Relaxed surfaces of NiTe3Pd2Bi (P3m1)

Miller indices refer to the conventional cell with roughly a = 4.0 Å, c = 10.6 Å. A slab's termination, or an adsorbate's site, needn't be the most stable one. Unless it was free, the lattice is the bulk crystal's, which may come from another functional.

A (0001) slab (1 Bi, 1 Ni, 2 Pd and 3 Te atoms), relaxed in PBEsol with the first 3 atoms held:
7
Lattice="4.0775 0 0 -2.0387 3.5312 0 0 0 22.6071" pbc="T T F"
Te 2.039 1.177 9.667
Pd 0 0 11.113
Bi 0 2.354 12.628
Te 0 2.354 7.271
Ni 0 0 8.41
Pd 0 0 14.091
Te 2.039 1.177 15.323
